Relaxed structures: I4/mmm Pt2Si(101) on P-3m1 HfS2(0001)

7 cells of Pt2Si(101) on 9 of HfS2(0001), with [3-1-3] along [11-20]; the film is strained by +4.5% and −0.1% in the plane and −2.2% along its normal. The learned potential PET-MAD placed the film on the substrate, for up to three pairs of terminations. DFT then relaxed up to 6 Å on each side of the interface, with the rest of the substrate held and the rest of the film rigid, and the same atoms of each slab alone.

The strained slab of I4/mmm Pt2Si(101) alone (56 Pt and 28 Si atoms), relaxed in r2SCAN+rVV10:
84
Lattice="10.8895 0 0 -5.4447 9.4306 0 0 0 24" pbc="T T F"
Pt 5.988 0.376 6.733
Pt 2.099 1.724 6.733
Pt 9.1 3.071 6.733
Pt 5.211 4.418 6.733
Pt 1.322 5.765 6.733
Pt -2.567 7.112 6.733
Pt 4.433 8.46 6.733
Si 8.323 0.828 7.129
Si 4.434 2.176 7.129
Si 0.545 3.523 7.129
Si 7.545 4.87 7.129
Si 3.656 6.217 7.129
Si -0.233 7.565 7.129
Si -4.122 8.912 7.129
Pt -0.236 1.276 8.048
Pt 6.765 2.623 8.048
Pt 2.876 3.97 8.048
Pt -1.014 5.317 8.048
Pt 5.987 6.665 8.048
Pt 2.098 8.012 8.048
Pt -1.791 9.359 8.048
Pt 8.316 0.829 9.615
Pt 4.427 2.176 9.615
Pt 0.538 3.523 9.615
Pt 7.538 4.87 9.615
Pt 3.649 6.217 9.615
Pt -0.24 7.565 9.615
Pt -4.129 8.912 9.615
Si -0.244 1.275 10.412
Si 6.756 2.622 10.412
Si 2.867 3.97 10.412
Si -1.022 5.317 10.412
Si 5.979 6.664 10.412
Si 2.089 8.011 10.412
Si -1.8 9.359 10.412
Pt 5.977 0.374 11.182
Pt 2.088 1.722 11.182
Pt 9.088 3.069 11.182
Pt 5.199 4.416 11.182
Pt 1.31 5.763 11.182
Pt -2.579 7.11 11.182
Pt 4.421 8.458 11.182
Pt -0.378 1.247 12.821
Pt 6.622 2.594 12.821
Pt 2.733 3.942 12.821
Pt -1.156 5.289 12.821
Pt 5.845 6.636 12.821
Pt 1.956 7.983 12.821
Pt -1.934 9.331 12.821
Si 5.837 0.349 13.591
Si 1.948 1.696 13.591
Si 8.948 3.043 13.591
Si 5.059 4.391 13.591
Si 1.17 5.738 13.591
Si -2.719 7.085 13.591
Si 4.281 8.432 13.591
Pt 8.156 0.794 14.392
Pt 4.267 2.141 14.392
Pt 0.378 3.488 14.392
Pt 7.378 4.835 14.392
Pt 3.489 6.183 14.392
Pt -0.4 7.53 14.392
Pt -4.289 8.877 14.392
Pt 5.806 0.343 15.96
Pt 1.916 1.69 15.96
Pt 8.917 3.038 15.96
Pt 5.028 4.385 15.96
Pt 1.139 5.732 15.96
Pt -2.75 7.079 15.96
Pt 4.25 8.426 15.96
Si 8.138 0.795 16.902
Si 4.249 2.142 16.902
Si 0.36 3.489 16.902
Si 7.36 4.836 16.902
Si 3.471 6.184 16.902
Si -0.418 7.531 16.902
Si -4.307 8.878 16.902
Pt -0.418 1.242 17.281
Pt 6.582 2.589 17.281
Pt 2.693 3.936 17.281
Pt -1.196 5.283 17.281
Pt 5.805 6.63 17.281
Pt 1.915 7.978 17.281
Pt -1.974 9.325 17.281
